Relaxed structures from a DFT study of the asymmetric 54.0° grain boundary (-2 -11 8)/(-4 -1 2) (Σ63) in fluorite CoSi2

They can include metastable forms and reference structures, such as a clean host or a free molecule. Learned potentials proposed many of the starting structures, and made any amorphous part.

A form of the boundary (164 Co and 328 Si atoms), relaxed in r2SCAN:
492
Lattice="9.9445 0 0.0007 0 19.5305 0.009 1.8241 7.797 32.0956" pbc="T T T"
Si 2.484 14.66 0.029
Co 3.927 16.453 0.102
Si 0.361 8.486 0.193
Si 5.322 18.284 0.175
Co 1.759 10.31 0.285
Si 8.151 2.353 0.394
Si 3.193 12.104 0.417
Co 9.588 4.157 0.493
Si 1.054 5.986 0.563
Si 6.045 15.709 0.612
Si 3.898 9.604 0.707
Co 7.435 17.554 0.707
Si 8.871 19.352 0.793
Si 1.783 3.434 0.938
Co 5.333 11.396 0.9
Si 6.755 13.208 0.994
Co 3.18 5.25 1.063
Si 4.63 7.026 1.097
Si 9.594 16.844 1.107
Co 1.087 18.646 1.227
Si 2.517 0.925 1.354
Si 7.468 10.658 1.383
Si 5.313 4.522 1.543
Co 8.886 12.466 1.492
Si 0.374 14.258 1.508
Co 6.762 6.327 1.587
Si 3.224 17.907 1.725
Si 8.178 8.154 1.751
Co 4.643 19.702 1.903
Si 6.016 2.025 1.955
Si 1.053 11.721 1.974
Co 2.485 13.542 2.046
Si 8.881 5.615 2.108
Si 3.921 15.359 2.142
Co 0.343 7.417 2.263
Si 1.739 9.222 2.295
Co 8.139 1.279 2.426
Si 6.751 18.961 2.384
Si 9.599 3.072 2.508
Si 4.625 12.83 2.547
Si 2.448 6.684 2.686
Co 3.912 8.501 2.688
Co 6.049 14.632 2.69
Si 7.438 16.446 2.701
Si 0.386 20.149 2.809
Si 5.334 10.322 2.91
Co 1.824 2.415 3.007
Si 3.175 4.242 3.133
Si 8.157 13.875 3.137
Co 9.605 15.715 3.099
Si 6.077 7.777 3.194
Si 1.155 17.54 3.204
Co 7.439 9.588 3.44
Si 3.923 1.627 3.525
Si 8.838 11.396 3.536
Co 5.278 3.476 3.626
Si 6.787 5.204 3.574
Si 1.784 15.004 3.663
Co 3.244 16.821 3.798
Si 9.547 8.815 3.947
Si 4.664 18.637 3.935
Si 2.438 12.472 4.042
Si 7.433 2.724 4.075
Co 8.898 4.529 4.133
Co 1.023 10.612 4.058
Si 3.189 9.97 4.249
Si 0.307 6.372 4.304
Si 5.335 16.047 4.342
Si 8.163 19.744 4.415
Si 4.064 7.265 4.531
Si 9.037 17.373 4.484
Si 1.085 3.854 4.64
Co 4.593 11.763 4.6
Co 6.814 17.812 4.558
Si 6.032 13.578 4.734
Co 0.465 19.102 4.812
Co 2.456 5.749 4.929
Si 1.835 1.39 5.048
Si 6.691 10.983 5.125
Si 9.528 14.621 5.096
Co 6.078 6.602 5.184
Si 4.538 4.823 5.337
Co 8.11 12.77 5.342
Si 7.42 8.483 5.435
Si 2.532 18.298 5.385
Si 10.244 12.097 5.638
Si 5.292 2.44 5.66
Co 1.732 13.903 5.712
Co 3.949 20.131 5.656
Si 8.16 5.904 5.837
Si 3.156 15.771 5.792
Co 2.981 8.467 5.981
Si 6.065 19.378 6.017
Co 7.398 1.616 6.089
Si 8.847 3.49 6.124
Co 9.511 7.762 6.094
Si 3.893 13.234 6.082
Si 0.956 9.698 6.256
Co 8.671 16.398 6.344
Si 9.568 20.502 6.317
Si 4.307 10.475 6.391
Co 5.262 15.03 6.533
Si 5.212 8.068 6.597
Si 6.48 16.899 6.598
Co 1.03 2.794 6.673
Si 1.564 6.84 6.725
Si 7.536 14.445 6.802
Si 10.323 18.042 6.786
Si 2.454 4.508 6.916
Si 0.816 15.553 6.985
Si 6.021 5.578 7.127
Co 6.474 9.884 7.187
Si 3.079 1.986 7.274
Si 8.217 11.541 7.368
Si 1.984 12.312 7.504
Co 2.416 17.157 7.505
Co 4.543 3.732 7.619
Si 3.548 19.081 7.581
Si 6.679 2.948 7.712
Si 8.687 9.117 7.717
Co 8.034 4.73 7.835
Co 2.593 10.117 7.832
Co 3.133 14.529 7.811
Co 8.905 2.227 8.116
Si 9.469 6.625 8.116
Si 3.265 7.928 8.144
Co 5.414 20.427 8.054
Si 8.344 17.333 8.243
Si 4.5 16.45 8.28
Co 9.067 15.187 8.448
Si 5.386 13.924 8.47
Si 9.7 19.632 8.633
Si 4.708 9.879 8.73
Si 9.809 13.14 8.72
Co 5.462 7.712 8.793
Si 1.131 2.231 8.94
Si 6.208 18.472 8.913
Si 6.249 11.751 8.972
Co 1.708 6.643 9.121
Si 1.188 8.922 9.176
Co 1.984 19.553 9.202
Si 1.3 15.283 9.277
Si 6.354 5.668 9.362
Si 2.805 4.49 9.456
Co 1.926 13.131 9.575
Si 7.497 20.699 9.554
Si 7.601 7.822 9.67
Si 7.633 14.192 9.771
Si 2.644 17.466 9.804
Si 2.638 11.004 9.869
Co 8.298 11.996 9.867
Co 8.519 5.722 9.977
Co 8.265 18.589 9.991
Si 9.044 3.464 10.064
Si 4.148 19.602 10.099
Si 4 6.602 10.201
Si 9.066 9.907 10.271
Co 4.845 4.458 10.449
Si 3.999 13.113 10.357
Si 9.07 16.363 10.391
Co 4.857 17.346 10.377
Co 4.808 10.99 10.635
Si 5.513 21.853 10.72
Si 5.547 15.246 10.817
Si 10.473 18.564 10.842
Co 1.339 3.359 10.89
Si 0.63 5.522 10.866
Si 5.507 8.786 10.891
Si 10.436 12.025 10.924
Co 1.202 9.839 11.208
Co 1.263 16.415 11.216
Si 1.993 20.701 11.251
Si 7.009 4.489 11.408
Si 1.936 7.671 11.363
Si 6.938 10.983 11.437
Si 6.925 17.433 11.45
Si 1.949 14.235 11.556
Co 7.639 21.846 11.561
Co 7.66 8.817 11.688
Co 7.625 15.259 11.77
Si 3.411 3.368 11.917
Si 8.385 6.645 12.024
Si 3.36 9.847 12.04
Si 8.355 13.086 11.991
Si 3.429 16.398 12.004
Si 8.365 19.691 11.99
Co 4.141 20.692 12.097
Co 4.062 7.654 12.231
Co 4.126 14.234 12.291
Si 9.802 21.866 12.432
Si 4.821 5.495 12.525
Si 4.838 18.524 12.467
Si 4.806 12.048 12.645
Si 9.768 15.288 12.637
Si 9.761 8.759 12.652
Co 10.523 19.706 12.798
Co 10.524 6.595 12.876
Co 10.46 13.112 12.923
Si 1.296 4.403 13.052
Si 6.21 7.691 13.129
Si 6.25 20.762 13.087
Si 1.238 10.944 13.219
Si 6.227 14.204 13.217
Si 1.28 17.532 13.189
Co 6.946 5.536 13.43
Co 6.945 18.592 13.42
Co 6.95 12.037 13.456
Si 7.67 3.355 13.672
Si 7.645 9.858 13.747
Si 2.679 13.115 13.747
Si 2.72 19.678 13.657
Si 2.693 6.595 13.751
Si 7.657 16.413 13.755
Co 3.397 4.419 13.982
Co 3.442 17.512 13.992
Co 3.379 10.932 14.051
Si 4.134 21.786 14.202
Si 9.075 5.536 14.321
Si 4.081 8.739 14.3
Si 4.118 15.326 14.318
Si 9.095 18.602 14.276
Si 9.062 12.007 14.352
Co 9.805 22.902 14.531
Co 9.796 16.429 14.61
Co 9.759 9.838 14.653
Si 10.521 20.746 14.848
Si 5.523 4.457 14.889
Si 10.486 7.665 14.927
Si 5.521 10.924 14.884
Si 10.495 14.236 14.917
Si 5.55 17.499 14.891
Co 6.249 21.824 15.136
Co 6.215 8.753 15.163
Co 6.242 15.32 15.206
Si 2.002 16.404 15.431
Si 6.931 6.587 15.488
Si 1.959 9.825 15.473
Si 6.947 13.137 15.479
Si 6.963 19.664 15.457
Si 1.974 22.916 15.474
Co 2.696 14.219 15.742
Co 2.721 20.755 15.706
Co 2.677 7.661 15.783
Si 8.382 15.306 16.036
Si 3.436 18.592 16.016
Si 8.376 21.852 16.037
Si 3.395 5.49 16.055
Si 8.335 8.75 16.076
Si 3.389 12.037 16.056
Co 9.075 13.124 16.35
Co 9.094 19.682 16.309
Co 9.05 6.587 16.386
Si 9.797 4.426 16.617
Si 4.808 7.678 16.635
Si 4.823 14.205 16.613
Si 9.811 17.517 16.618
Si 4.84 20.755 16.604
Si 9.769 10.939 16.661
Co 5.529 12.023 16.886
Co 5.556 18.59 16.928
Co 5.522 5.518 16.956
Si 1.25 6.596 17.244
Si 6.22 9.844 17.201
Si 1.276 13.106 17.175
Si 6.25 16.418 17.208
Si 1.285 19.677 17.165
Si 6.248 22.885 17.203
Co 2.012 17.504 17.439
Co 1.975 10.914 17.482
Co 1.966 4.44 17.561
Si 2.709 15.335 17.74
Si 2.676 8.74 17.816
Si 7.653 12.016 17.773
Si 7.69 18.604 17.792
Si 2.696 21.806 17.771
Si 7.637 5.556 17.89
Co 8.392 16.41 18.041
Co 8.329 9.83 18.1
Co 8.374 22.923 18.11
Si 4.114 10.929 18.337
Si 9.092 14.227 18.345
Si 4.126 17.485 18.345
Si 9.078 20.747 18.341
Si 9.051 7.664 18.435
Si 4.101 23.987 18.42
Co 4.821 15.305 18.635
Co 4.826 8.751 18.671
Co 4.825 21.806 18.662
Si 10.491 9.81 18.903
Si 5.544 13.139 18.875
Si 10.533 16.398 18.872
Si 5.521 6.581 19.005
Si 5.561 19.651 18.963
Si 10.475 22.939 19.04
Co 1.311 14.23 19.169
Co 1.247 20.747 19.216
Co 1.248 7.636 19.294
Si 6.964 15.294 19.447
Si 2.01 18.583 19.44
Si 2.003 12.054 19.454
Si 6.933 8.818 19.625
Si 6.95 21.848 19.567
Si 1.969 5.477 19.66
Co 7.645 13.108 19.801
Co 7.709 19.689 19.861
Co 7.63 6.65 19.994
Si 3.406 7.651 20.102
Si 8.342 10.944 20.088
Si 3.416 14.256 20.101
Si 8.41 17.495 20.051
Si 3.386 20.697 20.067
Si 8.36 23.974 20.175
Co 4.146 12.083 20.322
Co 4.11 18.525 20.404
Co 4.132 5.497 20.531
Si 9.822 13.108 20.536
Si 4.846 9.909 20.642
Si 4.833 16.36 20.655
Si 9.834 19.671 20.729
Si 4.762 22.853 20.684
Si 9.778 6.641 20.841
Co 10.508 10.927 20.876
Co 10.569 17.503 20.884
Si 1.335 15.318 21.168
Si 6.264 18.556 21.2
Si 11.14 21.821 21.226
Co 10.432 23.983 21.202
Si 1.297 8.779 21.25
Si 6.224 12.097 21.275
Si 6.258 5.489 21.372
Co 6.963 16.353 21.457
Co 6.926 22.885 21.642
Co 6.914 9.996 21.715
Si 2.701 10.979 21.701
Si 7.772 14.229 21.735
Si 2.705 17.435 21.821
Si 7.771 20.74 21.891
Si 7.623 7.74 21.993
Si 2.727 23.878 22.028
Co 3.505 8.753 22.1
Co 3.251 21.62 22.115
Co 3.473 15.347 22.225
Si 9.133 16.339 22.223
Si 9.127 9.876 22.287
Si 4.138 13.15 22.321
Si 4.17 19.52 22.422
Si 4.274 6.643 22.538
Co 9.845 14.211 22.517
Si 8.966 22.853 22.636
Si 5.417 21.674 22.73
Si 10.471 12.059 22.815
Co 9.786 7.789 22.89
Si 10.583 18.421 22.916
Co 10.063 20.699 22.971
Si 5.522 15.591 23.12
Si 5.563 8.87 23.179
Si 10.64 25.111 23.152
Co 6.309 19.63 23.299
Si 1.962 14.202 23.372
Si 7.063 17.463 23.361
Si 2.071 7.71 23.459
Co 2.704 12.155 23.644
Si 6.385 13.419 23.622
Si 3.427 10.009 23.848
Si 7.271 10.892 23.812
Si 8.505 19.414 23.948
Co 6.357 6.915 24.037
Si 2.302 20.718 23.976
Co 2.866 25.115 23.976
Co 8.638 12.814 24.281
Co 9.178 17.226 24.26
Co 3.737 22.612 24.257
Si 3.084 18.225 24.375
Si 5.092 24.395 24.379
Si 8.223 8.261 24.511
Co 7.228 23.611 24.473
Co 9.354 10.185 24.586
Si 9.787 15.031 24.588
Si 3.554 15.801 24.724
Si 8.691 25.356 24.818
Co 5.297 17.459 24.905
Si 5.75 21.764 24.965
Si 10.955 11.789 25.106
Si 9.317 22.834 25.176
Si 1.448 9.301 25.306
Si 4.235 12.898 25.289
Si 10.206 20.502 25.367
Co 10.741 24.548 25.419
Si 5.291 10.443 25.493
Si 6.559 19.275 25.495
Co 6.509 12.313 25.559
Co 3.1 10.944 25.748
Si 7.464 16.868 25.7
Si 2.203 6.84 25.775
Si 10.815 17.645 25.836
Si 7.878 14.108 26.01
Co 2.259 19.581 25.998
Si 2.924 23.852 25.968
Co 4.373 25.726 26.003
Si 5.706 7.964 26.075
Co 8.79 18.875 26.111
Si 8.614 11.571 26.3
Si 3.611 21.439 26.255
Co 7.822 7.211 26.436
Co 10.039 13.44 26.38
Si 6.479 24.902 26.432
Si 1.527 15.245 26.454
Si 9.239 9.045 26.707
Co 3.66 14.573 26.749
Si 4.351 18.859 26.657
Si 7.233 22.52 26.755
Co 5.693 20.74 26.908
Si 2.242 12.721 26.996
Si 5.08 16.359 26.967
Si 9.936 25.953 27.044
Co 9.315 21.593 27.163
Co 11.306 8.24 27.279
Si 5.739 13.765 27.358
Co 4.957 9.531 27.534
Co 7.178 15.579 27.492
Si 10.686 23.488 27.452
Si 2.734 9.969 27.608
Si 7.707 20.077 27.561
Si 3.608 7.598 27.677
Si 6.436 11.296 27.75
Si 8.582 17.372 27.842
Si 11.464 20.97 27.788
Si 9.333 14.87 28.049
Co 10.748 16.73 28.034
Co 2.873 22.813 27.959
Si 4.338 24.618 28.017
Si 2.224 18.527 28.145
Si 7.107 8.705 28.157
Co 8.527 10.521 28.294
Si 9.987 12.338 28.429
Si 4.984 22.139 28.518
Co 6.493 23.866 28.466
Si 2.933 15.947 28.556
Si 7.848 25.715 28.567
Co 4.332 17.754 28.651
Si 10.616 9.802 28.888
Si 5.693 19.565 28.898
Co 2.166 11.627 28.993
Si 3.614 13.467 28.955
Si 8.596 23.1 28.958
Co 9.947 24.927 29.085
Si 6.437 17.02 29.182
Si 11.385 7.193 29.282
Si 4.333 10.896 29.391
Co 5.722 12.71 29.402
Co 7.859 18.842 29.404
Si 9.323 20.658 29.406
Si 7.146 14.513 29.545
Si 2.172 24.27 29.584
Si 5.02 8.381 29.708
Co 3.632 26.063 29.666
Si 10.032 18.12 29.797
Co 11.428 19.925 29.829
Si 7.85 11.984 29.949
Co 9.285 13.8 30.046
Si 2.89 21.727 29.984
Si 10.718 15.622 30.118
Si 5.755 25.317 30.137
Co 7.128 7.641 30.189
Si 3.593 19.188 30.341
Si 8.547 9.435 30.367
Co 5.009 21.016 30.504
Si 6.458 22.821 30.549
Si 11.397 13.084 30.584
Co 2.885 14.876 30.6
Si 4.303 16.684 30.709
Si 9.254 26.417 30.737
Co 10.684 8.696 30.865
Si 2.176 10.498 30.985
Si 7.141 20.316 30.995
Co 8.591 22.093 31.029
Si 5.016 14.134 31.098
Co 6.438 15.946 31.192
Si 9.988 23.908 31.153
Si 2.9 7.99 31.299
Co 4.336 9.788 31.385
Si 7.873 17.738 31.384
Si 5.726 11.633 31.48
Si 10.717 21.356 31.529
Co 2.182 23.186 31.599
Si 8.578 15.238 31.675
Si 3.62 24.99 31.698
Co 10.011 17.032 31.807
Si 6.449 9.058 31.916
Si 11.41 18.857 31.899
Co 7.844 10.89 31.99
Si 9.287 12.682 32.063

A form of the boundary (154 Co and 308 Si atoms), relaxed in r2SCAN:
462
Lattice="9.9445 0 -0.0036 0 19.5305 -0.0007 -0.1134 4.4802 30.0669" pbc="T T T"
Si 6.403 1.779 0.046
Co 0 9.765 0
Si 1.43 11.562 0.042
Co 7.813 3.597 0.186
Si 9.224 5.405 0.369
Si 2.142 9.034 0.42
Si 4.256 15.222 0.358
Si 7.127 18.822 0.42
Co 3.564 10.855 0.531
Co 5.672 17.024 0.494
Si -0.001 2.864 0.701
Co 1.421 4.675 0.746
Si 4.976 12.694 0.727
Si 2.84 6.49 0.812
Si 7.795 16.263 0.936
Co 9.239 18.076 0.975
Si 0.708 0.365 1.068
Si 5.687 10.158 1.067
Si 3.56 3.945 1.173
Co 7.092 11.968 1.244
Co 4.986 5.752 1.286
Si 8.505 13.77 1.271
Si 6.399 7.566 1.455
Si 1.421 17.344 1.484
Si 4.284 1.428 1.557
Si 9.219 11.227 1.617
Co 0.727 13.05 1.625
Co 2.83 19.154 1.671
Si 7.123 5.063 1.829
Si 2.13 14.866 1.856
Co 8.527 6.911 1.996
Co 6.397 0.676 2.097
Si 9.912 8.739 2.066
Si 2.883 12.337 2.119
Si 7.824 2.508 2.208
Si 4.947 18.403 2.164
Si 0.713 6.137 2.384
Co 2.106 7.961 2.439
Co 4.252 14.15 2.399
Si 3.582 9.719 2.514
Si 5.656 15.951 2.558
Si 8.509 19.48 2.64
Co -0.01 1.777 2.759
Si 1.391 3.618 2.77
Si 4.255 7.254 2.869
Si 6.358 13.37 2.923
Co 7.787 15.165 3.019
Si 9.205 16.971 2.975
Co 5.703 9.042 3.054
Co 3.543 2.843 3.192
Si 2.106 1.058 3.269
Si 5.009 4.659 3.296
Si 7.047 10.887 3.257
Si 0 14.45 3.29
Si 0.881 11.849 3.492
Si 7.828 8.383 3.611
Co 1.42 16.284 3.567
Si 5.704 2.191 3.678
Si 2.835 18.108 3.71
Co 9.213 10.292 3.807
Co 7.161 3.975 3.868
Si 8.513 5.847 4.005
Si 1.43 9.414 4.07
Co 2.924 11.182 4.089
Si 3.508 15.505 4.105
Si 6.393 19.107 4.136
Si 9.298 3.259 4.41
Si 4.227 13.05 4.392
Co 4.901 17.324 4.367
Co 0.689 5.105 4.456
Si 2.081 6.929 4.48
Si -0.006 0.715 4.724
Si 2.832 4.377 4.704
Si 4.949 10.407 4.737
Si 7.039 16.523 4.734
Co 8.489 18.324 4.695
Co 4.247 6.167 4.844
Si 5.645 7.957 5.043
Co 6.276 12.261 5.016
Si 0.689 17.776 5.013
Co 9.877 12.988 5.071
Si 7.809 14.069 5.091
Si 3.636 1.756 5.198
Si 6.416 5.51 5.405
Si 1.167 14.993 5.438
Si 8.323 11.471 5.541
Si 2.098 12.554 5.635
Co 5.767 1.131 5.704
Co 7.786 7.35 5.698
Co 1.967 19.623 5.668
Si 7.256 2.959 5.89
Si 9.179 9.169 5.877
Si 4.163 18.869 5.884
Si 9.898 6.582 6.08
Co 1.327 8.417 6.111
Si 2.784 10.184 6.117
Si 7.918 20.055 6.069
Co 3.311 14.392 6.18
Si 4.915 16.053 6.281
Si 3.472 7.498 6.506
Si 8.951 16.678 6.54
Co 9.595 2.128 6.636
Si 0.816 4.259 6.578
Co 2.816 3.197 6.664
Si 4.299 4.959 6.669
Co 4.857 9.306 6.715
Si 5.391 13.565 6.665
Co 6.927 15.248 6.879
Si 6.253 11.217 7.001
Co 9.489 14.525 6.965
Si 5.103 2.635 7.211
Si 6.958 8.767 7.179
Si 0.196 12.248 7.221
Si 0.825 18.422 7.334
Co 6.463 4.503 7.437
Si 6.034 19.5 7.517
Si 1.978 1.34 7.762
Si 7.837 6.346 7.802
Co 8.375 10.775 7.825
Si 1.73 14.31 7.822
Si 8.6 3.893 7.891
Co 2.49 12.115 7.874
Si 7.038 17.373 7.902
Co 2.896 18.662 7.961
Si 1.551 7.37 8.06
Co 2.74 5.483 8.224
Si 3.403 16.349 8.233
Co 0.018 5.66 8.257
Si 8.217 13.265 8.332
Si 8.515 19.698 8.35
Si 3.512 10.024 8.41
Si 9.883 9.119 8.603
Co 4.209 7.678 8.725
Co 9.203 17.618 8.651
Si 3.373 3.367 8.789
Si 4.75 12.151 8.797
Co 5.798 9.926 8.929
Si 9.796 2.134 9.033
Si 4.997 5.426 8.977
Si 9.764 15.394 9.023
Co 5.573 16.309 9.16
Si 4.745 18.409 9.185
Co 5.501 3.165 9.396
Si 6.411 7.707 9.483
Si 1.356 10.992 9.457
Si 6.289 14.246 9.47
Si 1.399 17.495 9.54
Si 1.346 4.431 9.687
Co 2.067 8.854 9.739
Si 6.227 20.604 9.687
Co 2.007 15.326 9.786
Co 1.882 2.211 9.926
Co 8.656 7.609 9.931
Si 7.821 9.845 10.008
Si 2.719 13.16 10.024
Si 7.647 3.217 10.107
Si 7.716 16.375 10.14
Si 2.714 19.604 10.128
Si 2.783 6.609 10.229
Co 8.394 14.156 10.413
Co 8.379 20.589 10.419
Si 9.284 5.545 10.602
Si 4.224 8.862 10.675
Si 9.129 12.063 10.682
Si 4.134 15.278 10.66
Si 4.098 2.14 10.83
Co 4.888 13.085 10.836
Si 9.146 18.47 10.783
Co 4.994 6.668 10.919
Si 5.662 10.935 11.109
Co 4.818 19.515 11.102
Si 0.694 7.689 11.231
Si 5.63 4.429 11.302
Si 0.603 14.225 11.263
Si 5.572 17.338 11.312
Co 1.311 12.028 11.438
Si 0.552 20.607 11.369
Co 1.337 18.479 11.591
Co 1.401 5.516 11.663
Si 7.151 6.615 11.718
Si 2.085 9.882 11.818
Si 2.068 3.341 11.949
Si 6.986 13.079 11.873
Si 2.03 16.316 11.881
Si 6.979 19.546 11.911
Co 7.849 4.442 11.984
Co 7.777 10.876 12.022
Co 7.695 17.383 12.163
Si 8.529 8.724 12.26
Si 8.441 2.221 12.424
Si 3.571 5.53 12.434
Si 3.459 12.044 12.369
Si 8.417 15.223 12.458
Si 3.426 18.457 12.531
Co 4.251 9.896 12.636
Co 4.147 16.283 12.75
Co 4.215 3.342 12.757
Si -0.041 4.409 13.038
Si 4.959 7.707 12.982
Si 9.889 10.954 12.995
Si 4.883 14.127 12.957
Si 9.838 17.394 13.03
Si 4.871 20.666 13.09
Co 0.663 8.788 13.23
Co 0.622 2.228 13.319
Co 0.605 15.234 13.316
Si 6.385 3.343 13.526
Si 1.339 13.071 13.549
Si 1.401 6.646 13.622
Si 6.363 9.87 13.561
Si 6.283 16.291 13.618
Si 1.329 19.577 13.624
Co 7.125 7.691 13.753
Co 6.996 14.127 13.907
Co 7.029 20.685 13.886
Si 7.8 5.509 14.076
Si 2.819 8.806 14.116
Si 7.763 11.969 14.117
Si 2.772 2.22 14.182
Si 2.723 15.245 14.234
Si 7.707 18.483 14.191
Co 3.55 6.635 14.436
Co 3.461 13.076 14.438
Co 3.436 19.566 14.537
Si 9.215 7.703 14.714
Si 4.243 10.931 14.709
Si 9.152 20.657 14.748
Si 4.222 4.45 14.757
Si 9.13 14.164 14.782
Si 4.126 17.376 14.801
Co -0.034 5.529 15.024
Co 9.882 12.005 15.03
Co 9.855 18.481 15.043
Si 0.668 3.352 15.319
Si 5.694 6.634 15.266
Si 0.69 9.846 15.285
Si 5.598 19.56 15.31
Si 5.577 13.078 15.358
Si 0.605 16.307 15.353
Co 6.384 4.443 15.53
Co 6.359 10.933 15.629
Co 6.27 17.374 15.631
Si 7.097 8.765 15.833
Si 2.113 5.526 15.876
Si 2.058 12.041 15.95
Si 7.049 21.789 15.885
Si 7.001 15.204 15.951
Si 2.021 18.5 15.992
Co 2.791 3.324 16.181
Co 2.824 9.882 16.16
Co 2.695 16.318 16.314
Si 8.491 4.433 16.443
Si 3.537 7.718 16.449
Si 8.419 17.364 16.445
Si 8.481 10.939 16.518
Si 3.457 14.139 16.506
Si 3.435 20.666 16.541
Co 9.198 21.782 16.748
Co 9.215 8.775 16.751
Co 9.157 15.221 16.837
Si 4.949 3.343 16.977
Si -0.018 6.615 17.037
Si 9.861 19.601 17.029
Si 4.937 9.882 17.11
Si 9.876 13.055 17.068
Si 4.861 16.303 17.085
Co 5.673 7.726 17.317
Co 5.605 20.668 17.31
Co 5.569 14.114 17.431
Si 6.395 5.553 17.536
Si 1.403 8.786 17.609
Si 6.249 18.48 17.633
Si 1.38 21.789 17.643
Si 6.361 11.965 17.698
Si 1.291 15.285 17.807
Co 2.125 6.627 17.904
Co 2.044 13.133 18.045
Co 1.971 19.568 18.083
Si 7.753 20.669 18.118
Si 2.841 4.464 18.156
Si 7.79 7.694 18.186
Si 2.834 10.931 18.194
Si 7.735 14.128 18.249
Si 2.669 17.395 18.349
Co 8.419 18.493 18.404
Co 8.483 5.53 18.476
Co 8.509 11.981 18.629
Si 9.268 3.402 18.698
Si 4.248 6.672 18.755
Si 9.217 9.785 18.804
Si 9.126 16.321 18.836
Si 4.19 19.581 18.765
Co 5.002 4.495 18.965
Si 4.158 13.075 18.958
Co 4.826 17.341 19.148
Co 4.932 10.924 19.231
Si 5.722 21.87 19.237
Si 0.675 5.54 19.284
Si 5.687 8.732 19.407
Si 0.691 11.947 19.385
Si 5.596 15.148 19.392
Si 0.536 18.464 19.465
Co 1.441 3.42 19.648
Co 1.426 9.854 19.654
Si 7.037 17.401 19.838
Si 7.106 4.406 19.939
Si 2.104 7.635 19.927
Si 7.102 10.85 20.043
Si 2.173 20.793 19.96
Si 1.999 14.165 20.059
Co 1.164 16.4 20.136
Co 7.938 21.799 20.141
Co 7.813 8.684 20.281
Co 7.753 15.155 20.328
Si 3.593 3.406 20.38
Si 8.474 19.578 20.38
Si 8.421 6.515 20.527
Si 3.532 9.764 20.597
Si 8.464 13.017 20.61
Si 3.409 16.303 20.584
Co 4.319 20.844 20.671
Si 5.075 5.601 20.882
Co 4.247 7.7 20.907
Si 0.056 8.616 21.044
Si 0.024 21.876 21.034
Co 4.022 14.084 21.138
Si 4.823 18.584 21.09
Si 5.07 11.859 21.27
Co 5.611 16.332 21.342
Si 6.447 20.643 21.278
Co 0.618 6.392 21.416
Si -0.063 14.89 21.464
Si 1.305 4.311 21.717
Si 1.603 10.744 21.735
Si 6.308 13.985 21.657
Si 6.417 7.661 21.834
Co 9.802 18.349 21.81
Co 7.08 18.526 21.843
Si 8.269 16.64 22.007
Co 6.924 5.347 22.106
Si 2.783 6.637 22.165
Si 8.09 9.7 22.245
Co 7.33 11.895 22.193
Co 1.445 13.235 22.242
Si 1.22 20.117 22.176
Si 1.983 17.664 22.265
Si 7.842 22.67 22.305
Si 3.786 4.509 22.55
Co 3.357 19.507 22.63
Si 8.995 5.588 22.733
Si 9.624 11.762 22.846
Si 2.862 15.242 22.888
Si 4.717 21.375 22.856
Co 0.332 9.485 23.102
Si 3.567 12.792 23.066
Co 2.893 8.761 23.188
Si 4.429 10.445 23.402
Co 4.963 14.703 23.352
Si 5.521 19.05 23.398
Co 7.004 20.813 23.403
Co 0.225 21.882 23.431
Si 0.869 7.331 23.527
Si 9.004 19.751 23.489
Si 6.348 16.512 23.561
Si 4.905 7.957 23.786
Co 6.509 9.617 23.887
Si 7.037 13.826 23.95
Si 1.902 3.955 23.998
Co 8.493 15.592 23.956
Si -0.078 17.428 23.987
Si 5.657 5.141 24.183
Si 0.641 14.84 24.19
Si 2.565 21.051 24.177
Co 7.853 4.387 24.399
Si 7.722 11.456 24.432
Co 2.034 16.66 24.369
Co 4.053 22.878 24.363
Si 1.497 12.538 24.526
Si 8.653 9.016 24.629
Si 3.404 18.5 24.662
Si 6.185 22.253 24.869
Si 2.011 9.941 24.976
Co -0.057 11.022 24.996
Si 4.175 16.053 25.024
Si 9.131 6.234 25.054
Co 3.544 11.749 25.051
Co 5.573 17.843 25.223
Si 2.781 7.486 25.333
Si 4.871 13.603 25.33
Si 9.826 23.295 25.343
Co 1.331 5.685 25.372
Si 6.988 19.632 25.363
Si 7.739 17.081 25.587
Co 9.132 18.905 25.611
Co 4.919 6.685 25.7
Si 5.593 10.96 25.675
Si 0.522 20.751 25.657
Si 3.427 4.903 25.931
Si 6.312 8.505 25.962
Co 6.896 12.827 25.978
Si 8.39 14.596 25.997
Si 1.307 18.162 26.062
Co 2.659 20.035 26.199
Co 0.607 13.718 26.26
Si 6.985 5.901 26.357
Si 4.116 21.819 26.389
Co 8.4 7.726 26.5
Si 1.992 15.626 26.456
Si 8.939 12.161 26.575
Si 9.82 9.56 26.777
Si 2.773 13.122 26.81
Si 4.811 19.35 26.771
Si 7.714 22.951 26.798
Co 6.277 21.166 26.875
Co 2.033 8.845 27.048
Co 4.117 14.968 27.013
Si 0.616 7.039 27.092
Si 3.462 10.64 27.144
Si 5.565 16.755 27.198
Si 8.429 20.391 27.297
Co 9.83 22.233 27.308
Si 1.311 4.529 27.427
Si 4.165 8.059 27.509
Si 6.238 14.29 27.553
Co 7.714 16.048 27.628
Co 5.569 9.86 27.668
Si 9.107 17.872 27.683
Si 4.874 5.607 27.903
Si 6.937 11.672 27.948
Si 1.996 21.502 27.859
Si -0.092 15.27 28.001
Co 3.423 23.334 27.97
Co 1.293 17.098 28.071
Si 7.69 9.144 28.211
Si 2.697 18.947 28.238
Co 6.99 4.855 28.396
Co 9.094 10.96 28.442
Si 0.601 12.783 28.45
Si 5.536 22.581 28.51
Si 8.399 6.665 28.583
Si 3.422 16.444 28.612
Si 1.315 10.24 28.796
Co 2.729 12.042 28.823
Co 4.834 18.258 28.781
Si 6.261 20.064 28.894
Si 4.134 13.851 29
Si 9.112 23.644 28.999
Co 0.581 5.934 29.092
Si 2.025 7.747 29.131
Si 4.844 11.316 29.34
Si 6.98 17.519 29.255
Co 8.399 19.334 29.321
Si 9.821 21.146 29.366
Co 6.256 13.154 29.536
Si 2.693 5.188 29.647
Co 4.148 6.985 29.573
Si 7.678 14.976 29.647
Si 5.564 8.788 29.709
Si 0.597 18.604 29.698
Co 2.007 20.413 29.881
Si 8.39 12.447 30.025
Si 3.417 22.231 30.021
